Relaxed structures from a DFT study of Ba on Ga's site in GaAlAs2 (P-4m2)

They can include metastable forms and reference structures, such as a clean host or a free molecule. Learned potentials proposed many of the starting structures, and made any amorphous part.

A periodic cell (Al12As24BaGa11, charge -1), relaxed in r2SCAN:
48
Lattice="-4.0142 -8.0284 -5.6691 4.0142 -8.0284 5.6691 -8.0284 4.0142 5.6691" pbc="T T T"
Ba -4.009 -7.572 -5.251
Al -1.972 -10.149 -2.771
Al -6.106 -5.939 -2.732
Al -1.948 -5.896 -2.706
As -6.003 -8.05 -1.472
As -2.004 -8.03 -1.508
As -1.983 -12.169 -1.417
As -6.069 -3.965 -1.31
As -1.926 -3.925 -1.32
Ga -3.983 -8.027 -0.062
Ga -8.077 -4.021 0.013
Ga -3.989 -4.003 0.014
As -3.972 -10.039 1.327
As -0.029 -9.956 1.281
As -0.025 -6.012 1.333
As -8.05 -6.072 1.403
As -4.012 -6.044 1.393
As -8.086 -2.008 1.425
As -4.003 -2 1.414
As 0.031 -2.261 1.655
As -0.004 -13.088 2.101
Al -5.965 -10.104 2.736
Al 1.935 -10.1 2.742
Al -1.987 -10.077 2.789
Al -6.029 -6.073 2.793
Al -2.001 -6.063 2.804
Al -6.027 -2.03 2.798
Al -2.015 -2.106 2.874
As -5.851 -12.109 4.038
As 1.886 -8.109 4.031
As -6.036 -8.103 4.182
As -2.047 -8.076 4.21
As -6.026 -4.049 4.186
As -6.019 -0.03 4.218
As -2.045 -4.097 4.273
Ga 0.021 -8.092 5.536
Ga -4.045 -8.065 5.626
Ga -8.027 -7.977 5.63
Ga -8.036 -3.961 5.601
Ga -4.01 -0.045 5.632
Ga -4.046 -4.085 5.666
Ga 0.012 -4.071 5.651
Ga -7.98 0.042 5.709
As 0.046 -6.117 7.012
As -4.036 -6.092 7.069
As -4.019 -2.055 7.053
Al -1.964 -6.088 8.423
Al -6.074 -2.082 8.421

A periodic cell (Al12As24BaGa11, charge +1), relaxed in r2SCAN:
48
Lattice="-4.0142 -8.0284 -5.6691 4.0142 -8.0284 5.6691 -8.0284 4.0142 5.6691" pbc="T T T"
Ba -3.969 -8.009 -4.71
Al -6.137 -5.871 -2.766
As -2.031 -8.031 -1.555
As -5.979 -8.025 -1.526
As -2.002 -12.151 -1.386
As -6.055 -3.911 -1.355
As -1.979 -3.91 -1.363
Ga -3.995 -8.029 -0.068
Ga -8.112 -3.983 -0.06
Ga -4.006 -3.993 0.009
As -4.005 -10.021 1.344
As -8.039 -6.032 1.338
As -0.007 -9.99 1.386
As -0.001 -6.094 1.386
As -4.007 -6.027 1.351
As -8.065 -1.983 1.383
As -4.011 -1.978 1.373
As -0.002 -13.256 1.808
As -0.003 -2.757 1.791
Al -6.021 -6.019 2.745
Al -6.002 -10.068 2.762
Al -2.03 -10.013 2.792
Al -2.025 -6.045 2.792
Al -6.027 -2.008 2.755
Al -9.932 -6.183 2.882
Al -2.12 -2.144 2.9
Al -9.942 -1.843 2.912
As -5.976 -8.025 4.141
As -6.035 -12.032 4.155
As -2.023 -8.028 4.209
As 2.041 -8.038 4.218
As -6.025 -4.019 4.16
As -5.975 -0.006 4.151
As -2.064 -4.113 4.303
Ga 0.027 -8.019 5.548
Ga -7.973 -7.931 5.497
Ga -7.958 -0.111 5.528
Ga -4.019 -8.02 5.624
Ga -8.023 -4.023 5.56
Ga -4.002 -0.03 5.606
Ga -4.08 -4.05 5.677
Ga -0.016 -4.032 5.671
As 0 -6.048 7.048
As -4.014 -2.015 7.035
As -4.035 -6.054 7.063
Al -6.02 -5.967 8.478
Al -2.007 -5.986 8.453
Al -6.009 -2.08 8.468

A periodic cell (Al12As24BaGa11, atomic moments summing to 0.5 μB), relaxed in r2SCAN:
48
Lattice="-4.0142 -8.0284 -5.6691 4.0142 -8.0284 5.6691 -8.0284 4.0142 5.6691" pbc="T T T"
Ba -3.966 -8.002 -4.867
Al -6.131 -5.899 -2.758
As -6.004 -8.025 -1.502
As -2.015 -8.023 -1.537
As -1.967 -12.151 -1.388
As -6.063 -3.922 -1.361
As -1.963 -3.907 -1.35
Ga -3.992 -8.024 -0.072
Ga -8.097 -3.98 -0.046
Ga -4.007 -3.996 0
As -3.996 -10.024 1.329
As -0.011 -9.984 1.329
As -0.007 -6.08 1.338
As -8.043 -6.028 1.357
As -4.011 -6.028 1.359
As -8.065 -1.981 1.393
As -4.012 -1.977 1.376
As 0.009 -13.279 1.908
As 0.007 -2.726 1.891
Al -5.99 -10.06 2.747
Al -2.009 -10.027 2.77
Al 1.969 -10.012 2.782
Al -6.022 -6.025 2.761
Al -2.007 -6.035 2.778
Al -6.026 -2 2.77
Al -9.928 -6.152 2.914
Al -2.115 -2.121 2.912
Al -9.938 -1.858 2.937
As -5.982 -12.041 4.106
As 1.994 -8.042 4.148
As -5.997 -8.041 4.154
As -2.029 -8.033 4.187
As -6.026 -4.017 4.162
As -5.996 0.007 4.173
As -2.076 -4.104 4.3
Ga 0.017 -8.03 5.533
Ga -7.976 -7.979 5.575
Ga -4.023 -8.026 5.614
Ga -8.023 -4.013 5.578
Ga 0 -4.033 5.643
Ga -7.968 -0.05 5.603
Ga -4.018 -0.023 5.62
Ga -4.08 -4.061 5.681
As 0.015 -6.054 7.025
As -4.018 -2.017 7.039
As -4.043 -6.065 7.068
Al -1.989 -6.007 8.431
Al -6.041 -2.058 8.44

A periodic cell (Al12As24BaGa11, charge +1), relaxed in r2SCAN:
48
Lattice="-4.0142 -8.0284 -5.6691 4.0142 -8.0284 5.6691 -8.0284 4.0142 5.6691" pbc="T T T"
Al -5.984 -5.985 -2.859
Al -2.05 -5.939 -2.821
Al -1.962 -10.09 -2.658
As -6.061 -7.974 -1.409
As -2.023 -7.983 -1.441
As -5.915 -3.981 -1.44
As -2.005 -3.97 -1.377
As -2 -12.117 -1.343
Ga -0.026 -8.082 -0.009
Ga -8.06 -7.976 0.005
Ga -4.022 -7.975 -0.046
Ba -11.346 -4.703 -0.003
Ga -0.042 -4.175 0.038
Ga -7.861 -3.912 -0.009
Ga -0.001 -12.093 0.081
Ga -3.975 -4.007 0.052
As -0.023 -10.059 1.408
As -4.009 -9.981 1.368
As -8.107 -5.951 1.404
As -4.063 -6.015 1.433
As -4.069 -1.977 1.413
As -8.071 -1.937 1.415
As 0.015 -14.064 1.451
As -0.045 -6.135 1.455
As -0.099 -2.65 1.978
Al -6.055 -9.809 2.715
Al -2.017 -10 2.818
Al 1.952 -9.991 2.842
Al -6.075 -5.941 2.838
Al -6.073 -1.924 2.832
Al 1.958 -6.058 2.861
Al -2.066 -6.018 2.852
Al -2.204 -2.001 2.97
As -5.359 -11.902 3.688
As -2.038 -8.022 4.238
As 2.019 -8.036 4.221
As -6.065 -3.935 4.238
As -6.074 -7.939 4.256
As -2.099 -4.046 4.32
As -6.061 0.11 4.264
Ga 0.029 -8.056 5.568
Ga -4.037 -7.984 5.637
Ga -4.098 -3.995 5.718
Ga -0.038 -4.007 5.67
As 0.084 -6.073 6.988
As -4.054 -6.008 7.1
As -4.089 -1.951 7.078
Al -1.926 -6.036 8.307

A periodic cell (Al12As24BaGa11, atomic moments summing to 0.6 μB), relaxed in r2SCAN:
48
Lattice="-4.0142 -8.0284 -5.6691 4.0142 -8.0284 5.6691 -8.0284 4.0142 5.6691" pbc="T T T"
Al -2.073 -10.092 -2.767
Al -6.199 -6.019 -2.714
Al -1.967 -5.893 -2.643
As -2.033 -12.105 -1.385
As -6.064 -8.058 -1.393
As -2.012 -8.006 -1.446
As -5.99 -3.998 -1.327
As -1.956 -3.911 -1.283
Ga -0.062 -11.88 0.031
Ga -4.01 -7.986 -0.039
Ga -0.031 -7.938 0.008
Ga -7.946 -4.051 0.084
Ga -3.988 -4.013 0.08
Ga 0.019 -3.93 0.127
As -3.964 -10.002 1.322
As -0.033 -9.91 1.428
As -0.043 -5.979 1.441
As -8.096 -6.076 1.463
As -4.052 -6.048 1.456
As -8.115 -2.01 1.45
As -4.055 -2.009 1.467
As -0.036 -2.005 1.541
As -0.086 -13.315 2.017
Al -5.957 -10.034 2.687
Al -2.039 -10.053 2.848
Al 1.965 -10.031 2.839
Al -6.075 -6.078 2.856
Al -2.041 -6.055 2.861
Al 1.938 -6.096 2.856
Al -2.039 -2.054 2.881
Al -6.07 -2.045 2.86
As -5.379 -12.142 3.756
As 1.98 -8.08 4.216
As -6.074 -8.12 4.264
As -2.044 -8.067 4.255
As -6.064 -4.059 4.251
As -2.053 -4.061 4.279
As -6.065 -0.05 4.291
Ga 0.018 -8.115 5.599
Ba -7.447 -11.394 5.735
Ga -4.043 -8.058 5.66
Ga -4.053 -4.062 5.68
Ga -0.034 -4.06 5.686
Ga -4.047 -0.048 5.698
As -0.012 -6.128 7.02
As -4.067 -6.076 7.084
As -4.056 -2.065 7.113
Al -2.018 -6.189 8.416

A periodic cell (Al12As24BaGa11, charge -1), relaxed in r2SCAN:
48
Lattice="-4.0142 -8.0284 -5.6691 4.0142 -8.0284 5.6691 -8.0284 4.0142 5.6691" pbc="T T T"
Al -2.015 -10.102 -2.8
Al -6.121 -5.979 -2.786
Al -1.954 -5.871 -2.724
As -6.02 -8.044 -1.47
As -1.985 -7.993 -1.518
As -1.995 -12.13 -1.448
As -6.012 -3.986 -1.355
As -1.909 -3.905 -1.34
Ga -3.972 -8.007 -0.096
Ga -7.983 -4.018 0.004
Ga -3.969 -4.008 -0.013
As -3.956 -10.014 1.276
As -0.013 -9.933 1.295
As -0.026 -5.977 1.346
As -8.067 -6.06 1.394
As -4.017 -6.043 1.38
As -8.09 -2.001 1.403
As -4.017 -2.009 1.392
As 0 -2.12 1.571
As -0.024 -13.194 2.014
Al -5.941 -10.069 2.67
Al -1.996 -10.073 2.771
Al -6.04 -6.064 2.78
Al -2.013 -6.058 2.794
Al 1.95 -6.089 2.759
Al -2.026 -2.071 2.846
Al -6.034 -2.031 2.787
As -5.559 -12.112 3.831
As 1.915 -8.093 4.062
As -6.046 -8.102 4.171
As -2.045 -8.078 4.186
As -2.051 -4.077 4.239
As -6.033 -4.044 4.184
As -6.028 -0.028 4.212
Ga 0.02 -8.104 5.522
Ga -4.04 -8.063 5.601
Ga -8.044 -7.928 5.626
Ga -4.043 -4.074 5.647
Ga -0.003 -4.067 5.622
Ga -8.034 -3.93 5.612
Ga -4.016 -0.033 5.624
Ga -7.979 0.08 5.719
Ba -7.72 -11.541 5.813
As -4.031 -6.09 7.042
As 0.036 -6.134 6.959
As -4.027 -2.049 7.045
Al -1.957 -6.124 8.376
Al -6.066 -6.048 8.41

A periodic cell (Al12As24BaGa11, charge -1), relaxed in r2SCAN:
48
Lattice="-4.0142 -8.0284 -5.6691 4.0142 -8.0284 5.6691 -8.0284 4.0142 5.6691" pbc="T T T"
Ba -3.965 -8.27 -5.158
Al -6.036 -5.882 -2.784
As -5.999 -7.968 -1.466
As -1.975 -7.973 -1.504
As -1.917 -12.102 -1.351
As -6.014 -3.908 -1.365
As -1.942 -3.879 -1.352
Ga -3.967 -7.977 -0.067
Ga -3.993 -12.024 -0.016
Ga -8.014 -7.992 -0.021
Ga -3.977 -3.956 0.006
Ga -8.034 -3.917 -0.036
As -3.97 -9.968 1.339
As -0.004 -10.005 1.332
As -0.006 -6.066 1.315
As -8.03 -5.967 1.385
As -3.996 -5.985 1.383
As -8.032 -1.927 1.418
As -3.99 -1.934 1.4
As 0.058 -13.597 1.762
As 0.023 -2.832 2.081
Al -5.969 -9.981 2.753
Al -1.984 -9.99 2.792
Al 1.952 -9.989 2.793
Al -6.006 -5.979 2.799
Al -1.98 -5.986 2.799
Al 1.967 -5.989 2.776
Al -6.005 -1.946 2.811
Al -2.084 -2.06 2.949
Al -9.955 -1.841 2.927
Al -9.924 -6.089 2.952
As -5.859 -11.976 4.052
As 1.93 -7.986 4.079
As -6.007 -7.995 4.199
As -2.028 -7.991 4.211
As -6.005 -3.975 4.205
As -5.996 0.075 4.212
As -2.085 -4.053 4.334
Ga 0.029 -7.992 5.547
Ga -4.017 -7.967 5.636
Ga -8.012 -4.022 5.621
Ga -7.969 -8.018 5.678
Ga -4.059 -4.023 5.73
Ga -7.982 0 5.675
As 0.059 -6.028 7.029
As -4.028 -6.022 7.123
As -4.017 -1.961 7.072
Al -1.936 -5.964 8.435

A periodic cell (Al24As48BaGa23, charge +1), relaxed in r2SCAN:
96
Lattice="8.0284 0 -11.3381 4.0142 12.0426 -5.6691 8.0284 4.0142 11.3381" pbc="T T T"
Ba 12.027 12.05 -16.06
As 14.01 12.046 -12.809
As 10.064 12.057 -12.802
As 10.012 7.95 -12.659
Ga 12.047 8.016 -11.27
Ga 12.039 12.049 -11.331
As 12.053 6.008 -9.876
As 8.043 6.07 -9.897
As 8.04 10.064 -9.908
As 12.047 10.052 -9.903
As 16.047 14.03 -9.916
As 8.038 2.782 -9.513
Al 6.019 6.042 -8.494
Al 10.051 6.042 -8.47
Al 14.054 10.041 -8.486
Al 6.032 10.1 -8.497
Al 10.039 10.051 -8.491
Al 14.056 14.048 -8.489
Al 10.142 2.143 -8.392
As 14.045 8.035 -7.079
As 6.052 8.059 -7.107
As 10.036 8.052 -7.076
As 10.066 12.045 -7.068
As 14.06 12.047 -7.075
As 6.008 12.053 -7.087
As 5.981 4.107 -6.977
As 10.076 4.101 -6.966
Ga 8.033 8.029 -5.654
Ga 12.044 8.04 -5.658
Ga 8.013 12.049 -5.735
Ga 12.06 12.049 -5.653
Ga 16.061 12.034 -5.654
Ga 8.027 4.033 -5.604
Ga 12.099 4.041 -5.583
As 8.018 10.049 -4.253
As 16.05 14.063 -4.259
As 4.024 1.982 -4.24
As 8.031 2.005 -4.231
As 4.012 5.941 -4.218
As 8.032 6.047 -4.207
As 12.051 6.066 -4.212
As 12.03 10.047 -4.239
As 16.05 10.034 -4.239
As 12.039 14.053 -4.231
As 3.995 9.29 -3.816
Al 2.02 1.952 -2.84
Al 6.022 1.993 -2.822
Al 6.026 5.992 -2.807
Al 10.046 6.026 -2.805
Al 14.056 5.985 -2.817
Al 10.027 10.035 -2.826
Al 14.036 10.044 -2.838
Al 14.046 14.052 -2.831
Al 6.117 9.906 -2.718
Al 17.945 13.948 -2.728
As 2.048 3.995 -1.451
As 6.016 3.993 -1.401
As 10.008 4.014 -1.408
As 14.05 4.006 -1.439
As 10.047 8.035 -1.399
As 14.024 8.033 -1.44
As 10.031 12.045 -1.422
As 14.032 12.048 -1.417
As 6.06 7.94 -1.302
Ga 12.06 4.018 -0.072
Ga 16.067 8.206 -0.145
Ga 4.017 4.018 0.018
Ga 8.02 4.005 0.014
Ga 12.05 8.049 0.022
Ga 8.022 12.046 -0.023
Ga 12.03 12.062 0.015
Ga 16.005 12.096 0.033
Ga 8.088 7.999 0.074
As 4.015 2.002 1.42
As 12.053 6.02 1.41
As 8.017 10.048 1.421
As 12.045 10.053 1.435
As 12.046 14.058 1.44
As 8.043 5.994 1.462
Al 6.019 2.014 2.848
Al 10.026 10.037 2.832
Al 10.023 14.078 2.837
Al 6.034 6.016 2.872
Al 10.056 6.012 2.851
Al 13.955 6.168 2.938
As 10.021 8.029 4.248
As 10.018 12.045 4.236
As 6.03 4.012 4.275
As 10.04 4.011 4.254
Ga 12.047 11.854 5.568
Ga 8.038 4.016 5.691
Ga 12.041 4.013 5.655
Ga 8.021 8.019 5.676
Ga 11.987 7.979 5.71
As 8.033 6.026 7.103
Al 10.025 10.02 8.502

A periodic cell (Al24As48BaGa23, charge -1), relaxed in r2SCAN:
96
Lattice="8.0284 0 -11.3381 4.0142 12.0426 -5.6691 8.0284 4.0142 11.3381" pbc="T T T"
Al 10.061 9.972 -14.156
Al 10.008 6.022 -14.135
As 10.046 12.045 -12.795
As 14.016 12.024 -12.81
As 10.005 8.014 -12.715
Ga 8.03 4.186 -11.314
Ga 12.038 8.03 -11.326
Ga 12.035 12.062 -11.35
Ba 7.87 0.542 -11.033
As 16.032 14.005 -9.961
As 12.032 6.026 -9.894
As 8.021 6.182 -9.918
As 8.044 10.093 -9.944
As 12.048 10.052 -9.921
As 8.04 2.947 -9.241
Al 6.03 6.037 -8.489
Al 10.019 6.036 -8.482
Al 6.054 10.046 -8.525
Al 10.035 10.074 -8.518
Al 14.054 10.051 -8.504
Al 5.955 2.123 -8.374
Al 10.112 2.101 -8.387
As 6.188 12.024 -7.196
As 6.015 8.044 -7.091
As 14.038 8.046 -7.089
As 10.012 8.072 -7.11
As 10.1 12.061 -7.077
As 14.077 12.057 -7.085
As 5.938 4.107 -6.975
As 10.127 4.09 -6.971
Ga 4.028 0.038 -5.684
Ga 8.032 4.05 -5.654
Ga 8.016 8.046 -5.669
Ga 12.01 8.081 -5.698
Ga 8.076 12.035 -5.702
Ga 16.082 12.047 -5.665
Ga 12.084 12.064 -5.655
Ga 12.094 4.074 -5.566
Ga 4.024 7.976 -5.648
As 4.037 2.04 -4.274
As 8.027 2.024 -4.251
As 3.977 6.016 -4.19
As 8.014 6.051 -4.225
As 12.022 6.129 -4.244
As 8.027 10.044 -4.24
As 16.054 10.035 -4.243
As 12.047 10.056 -4.238
As 12.038 14.069 -4.234
As 16.073 14.056 -4.249
As 4.027 9.828 -4.138
Al 2.062 1.975 -2.854
Al 14.008 6.04 -2.869
Al 6.023 2.017 -2.833
Al 10.037 2.016 -2.841
Al 6.005 6.027 -2.812
Al 10.024 6.044 -2.817
Al 6.013 9.962 -2.819
Al 10.032 10.038 -2.834
Al 14.054 10.033 -2.824
Al 14.058 14.059 -2.843
As 13.745 3.983 -1.68
As 1.988 3.99 -1.413
As 5.978 4.017 -1.408
As 9.949 4.023 -1.417
As 6.052 8.002 -1.363
As 10.04 8.041 -1.397
As 14.061 8.021 -1.401
As 10.027 12.044 -1.426
As 14.039 12.056 -1.431
Ga 11.974 3.998 -0.052
Ga 3.981 4.019 0.02
Ga 7.971 4.025 0.009
Ga 8.043 8.016 0.042
Ga 12.05 8.037 0.017
Ga 7.986 12.027 -0.05
Ga 12.037 12.048 -0.002
Ga 16.04 12.14 0
As 4.009 2 1.424
As 12.066 6.007 1.411
As 8.029 10.047 1.42
As 12.045 10.044 1.434
As 12.046 14.046 1.427
As 8.033 6.015 1.456
Al 6.013 2.02 2.848
Al 10.056 6.018 2.842
Al 10.03 10.04 2.841
Al 9.994 13.996 2.78
Al 6.015 6.025 2.857
As 10.047 4.018 4.249
As 6.028 4.024 4.278
As 10.021 8.031 4.252
As 10.057 12.034 4.256
Ga 8.043 4.016 5.68
Ga 8.017 8.021 5.674
Ga 11.988 8.079 5.734
As 8.036 6.018 7.109

A periodic cell (Al24As48BaGa23, atomic moments summing to 0.5 μB), relaxed in r2SCAN:
96
Lattice="8.0284 0 -11.3381 4.0142 12.0426 -5.6691 8.0284 4.0142 11.3381" pbc="T T T"
Ba 11.993 12.054 -16.219
Al 10.021 6.02 -14.149
Al 9.952 9.919 -14.056
As 10.062 12.049 -12.798
As 14.016 12.04 -12.799
As 9.979 7.958 -12.64
Ga 12.04 8.017 -11.284
Ga 8.04 12.04 -11.346
Ga 12.039 12.046 -11.331
As 12.043 6.01 -9.875
As 8.013 6.115 -9.872
As 12.045 10.046 -9.901
As 8.039 10.069 -9.909
As 16.038 14.025 -9.925
As 8.036 2.747 -9.466
Al 6.006 6.034 -8.477
Al 10.033 6.042 -8.469
Al 14.053 10.045 -8.486
Al 6.039 10.083 -8.496
Al 10.036 10.056 -8.491
Al 5.943 2.138 -8.391
Al 10.121 2.126 -8.389
As 14.04 8.04 -7.074
As 6.035 8.05 -7.093
As 10.02 8.056 -7.077
As 10.076 12.05 -7.068
As 14.068 12.049 -7.069
As 6.06 12.05 -7.12
As 5.967 4.095 -6.971
As 10.09 4.093 -6.968
Ga 12.024 8.056 -5.665
Ga 8.031 12.048 -5.721
Ga 8.029 4.031 -5.616
Ga 12.09 4.058 -5.574
Ga 8.019 8.035 -5.646
Ga 16.071 12.041 -5.646
Ga 12.066 12.054 -5.648
As 4.028 1.976 -4.244
As 8.028 2.004 -4.231
As 3.995 5.936 -4.214
As 8.023 6.041 -4.208
As 12.04 6.088 -4.216
As 16.052 10.034 -4.233
As 8.023 10.051 -4.241
As 12.035 10.05 -4.232
As 12.04 14.055 -4.225
As 16.067 14.064 -4.247
As 4.013 9.307 -3.799
Al 2.028 1.971 -2.832
Al 6.021 2.002 -2.818
Al 10.037 2.01 -2.818
Al 6.012 6.01 -2.804
Al 10.036 6.037 -2.802
Al 14.04 6.023 -2.825
Al 10.029 10.037 -2.819
Al 14.041 10.049 -2.824
Al 14.054 14.057 -2.827
Al 6.101 9.918 -2.724
As 13.974 4.015 -1.508
As 2.016 4.003 -1.425
As 6.001 4.005 -1.399
As 9.99 4.02 -1.406
As 10.043 8.038 -1.385
As 14.048 8.044 -1.417
As 10.028 12.046 -1.413
As 14.037 12.056 -1.41
As 6.072 7.955 -1.298
Ga 12.036 4.017 -0.061
Ga 16.062 8.21 -0.053
Ga 3.998 4.016 0.024
Ga 8.003 4.011 0.018
Ga 12.057 8.043 0.023
Ga 8.01 12.039 -0.019
Ga 12.032 12.059 0.015
Ga 8.076 7.993 0.088
Ga 16.001 12.09 0.062
As 4.011 2 1.429
As 12.055 6.016 1.419
As 8.024 10.045 1.432
As 12.037 10.048 1.437
As 12.045 14.055 1.442
As 8.046 5.987 1.478
Al 10.028 10.04 2.845
Al 10.01 14.064 2.823
Al 6.016 2.016 2.855
Al 6.026 6.021 2.873
Al 10.059 6.01 2.861
As 10.028 12.048 4.246
As 6.027 4.017 4.283
As 10.046 4.009 4.265
As 10.024 8.028 4.255
Ga 12.045 11.876 5.612
Ga 8.039 4.019 5.694
Ga 8.021 8.023 5.681
Ga 11.988 7.983 5.728
As 8.032 6.027 7.11

A periodic cell (Al24As48BaGa23, charge -1), relaxed in r2SCAN:
96
Lattice="8.0284 0 -11.3381 4.0142 12.0426 -5.6691 8.0284 4.0142 11.3381" pbc="T T T"
Al 10.045 6.022 -14.146
Al 9.974 9.923 -14.017
As 10.057 12.049 -12.782
As 14.018 12.038 -12.799
As 9.953 7.945 -12.619
Ga 8.033 4.086 -11.302
Ga 12.054 8.007 -11.309
Ga 8.055 12.017 -11.341
Ga 12.042 12.034 -11.339
Ga 7.979 7.997 -11.241
As 16.011 14 -9.966
As 12.045 6.013 -9.875
As 8.049 10.032 -9.925
As 12.054 10.037 -9.904
As 8.062 2.209 -9.811
As 8.001 6.038 -9.835
Al 6.069 2.082 -8.476
Al 10.038 2.071 -8.472
Al 6.003 6.029 -8.457
Al 10.032 6.026 -8.47
Al 14.063 10.045 -8.493
Al 6.077 10.097 -8.509
Al 10.037 10.052 -8.507
As 6.186 12.083 -7.159
As 14.048 8.044 -7.08
As 6.016 8.073 -7.085
As 10.007 8.057 -7.099
As 10.1 12.047 -7.076
As 14.081 12.052 -7.071
As 5.994 4.044 -7.038
As 10.068 4.044 -7.028
Ga 4.006 3.929 -5.653
Ga 8.014 8.039 -5.655
Ga 12.009 8.073 -5.701
Ga 8.084 12.061 -5.684
Ga 12.08 12.054 -5.651
Ga 8.03 4.027 -5.649
Ga 12.053 4.045 -5.613
Ga 4.029 7.862 -5.645
Ga 16.083 12.056 -5.649
Ba 19.843 15.527 -5.398
As 4.034 1.963 -4.26
As 12.017 6.112 -4.273
As 8.024 2.008 -4.242
As 4.008 5.874 -4.234
As 8.014 6.039 -4.223
As 8.032 10.05 -4.236
As 12.046 10.051 -4.236
As 16.069 10.051 -4.231
As 12.06 14.05 -4.212
As 16.094 14.084 -4.248
As 4.026 9.104 -3.571
Al 14.015 6.109 -2.888
Al 2.049 2.011 -2.837
Al 6.021 2.002 -2.826
Al 10.028 2.008 -2.828
Al 6.008 6.022 -2.8
Al 10.03 6.04 -2.822
Al 10.04 10.027 -2.818
Al 14.053 10.06 -2.822
Al 10.046 14.052 -2.806
Al 14.079 14.062 -2.815
Al 6.096 9.942 -2.725
As 13.682 4.064 -1.728
As 1.994 4.019 -1.407
As 5.982 4.005 -1.402
As 9.935 4.023 -1.411
As 10.044 8.029 -1.38
As 14.064 8.069 -1.406
As 10.03 12.037 -1.405
As 14.05 12.057 -1.394
As 6.121 7.969 -1.285
Ga 3.986 4.01 0.023
Ga 7.969 4 0.024
Ga 11.958 4.049 -0.049
Ga 12.062 8.036 0.017
Ga 7.985 12.017 -0.041
Ga 12.036 12.063 0.019
Ga 8.087 7.97 0.118
As 12.074 6.029 1.437
As 8.045 10.046 1.444
As 12.049 10.052 1.438
As 4.03 2.01 1.451
As 8.061 5.965 1.503
As 12.051 14.071 1.451
Al 9.968 14.049 2.765
Al 6.027 6.016 2.872
Al 10.075 6.008 2.868
Al 10.048 10.055 2.854
As 6.025 4.016 4.289
As 10.054 4.012 4.278
As 10.038 8.033 4.253
As 10.056 12.077 4.263
Ga 8.04 4.03 5.695
Ga 8.033 8.039 5.678
As 8.045 6.046 7.109

A periodic cell (Al24As48BaGa23, charge -1), relaxed in r2SCAN:
96
Lattice="8.0284 0 -11.3381 4.0142 12.0426 -5.6691 8.0284 4.0142 11.3381" pbc="T T T"
Al 10.077 9.98 -14.174
Al 10.024 6.016 -14.148
As 10.057 12.039 -12.799
As 14.036 12.026 -12.814
As 10.035 8.013 -12.74
Ga 8.043 8.127 -11.361
Ga 12.052 12.062 -11.363
Ga 8.044 4.196 -11.314
Ga 12.055 8.032 -11.337
Ba 7.972 0.573 -11.163
As 8.069 10.09 -9.959
As 16.052 14.009 -9.962
As 12.047 6.026 -9.908
As 8.039 6.189 -9.924
As 12.067 10.056 -9.929
As 8.052 2.928 -9.254
Al 6.08 10.018 -8.553
Al 6.043 6.034 -8.503
Al 10.04 6.034 -8.494
Al 14.069 10.046 -8.507
Al 10.054 10.07 -8.528
Al 5.97 2.104 -8.393
Al 10.126 2.099 -8.393
As 6.298 12.011 -7.274
As 6.027 8.036 -7.097
As 14.05 8.04 -7.094
As 10.027 8.069 -7.117
As 10.136 12.062 -7.092
As 14.094 12.055 -7.091
As 5.954 4.1 -7.001
As 10.141 4.09 -6.982
Ga 4.042 0.04 -5.689
Ga 8.043 4.045 -5.675
Ga 8.03 8.047 -5.68
Ga 12.023 8.081 -5.704
Ga 8.119 12.03 -5.715
Ga 16.094 12.048 -5.671
Ga 12.106 12.067 -5.662
Ga 3.983 4.084 -5.618
Ga 12.105 4.071 -5.574
Ga 4.032 7.997 -5.649
As 8.046 2.025 -4.263
As 4.066 2.055 -4.293
As 16.082 14.059 -4.253
As 3.995 6.037 -4.192
As 8.029 6.048 -4.239
As 12.035 6.129 -4.249
As 4.036 9.884 -4.171
As 8.041 10.047 -4.249
As 16.064 10.036 -4.248
As 12.063 10.06 -4.244
As 12.049 14.074 -4.237
Al 2.093 1.979 -2.886
Al 14.013 6.032 -2.868
Al 6.044 2.017 -2.844
Al 10.053 2.012 -2.849
Al 6.023 6.027 -2.821
Al 10.034 6.039 -2.826
Al 6.019 9.971 -2.836
Al 10.047 10.037 -2.842
Al 14.066 10.028 -2.827
Al 14.069 14.056 -2.846
As 13.755 3.981 -1.667
As 2 3.981 -1.424
As 5.99 4.016 -1.418
As 9.961 4.02 -1.424
As 6.063 8.01 -1.378
As 10.05 8.04 -1.407
As 14.073 8.017 -1.4
As 10.041 12.043 -1.431
As 14.055 12.053 -1.435
Ga 11.982 3.999 -0.051
Ga 8.004 12.028 -0.052
Ga 3.994 4.014 0.008
Ga 7.983 4.025 0
Ga 8.054 8.021 0.033
Ga 12.058 8.035 0.012
Ga 12.05 12.048 -0.009
As 4.019 1.998 1.413
As 8.044 6.019 1.446
As 12.072 6.009 1.408
As 12.056 10.046 1.427
As 8.041 10.051 1.418
As 12.059 14.049 1.422
Al 6.023 2.016 2.84
Al 6.027 6.021 2.847
Al 10.063 6.017 2.838
Al 10.043 10.036 2.838
Al 10.01 14 2.783
As 10.057 4.016 4.248
As 6.038 4.022 4.269
As 10.034 8.03 4.251
As 10.068 12.033 4.251
Ga 8.052 4.017 5.676
Ga 8.028 8.019 5.672
As 8.046 6.019 7.111
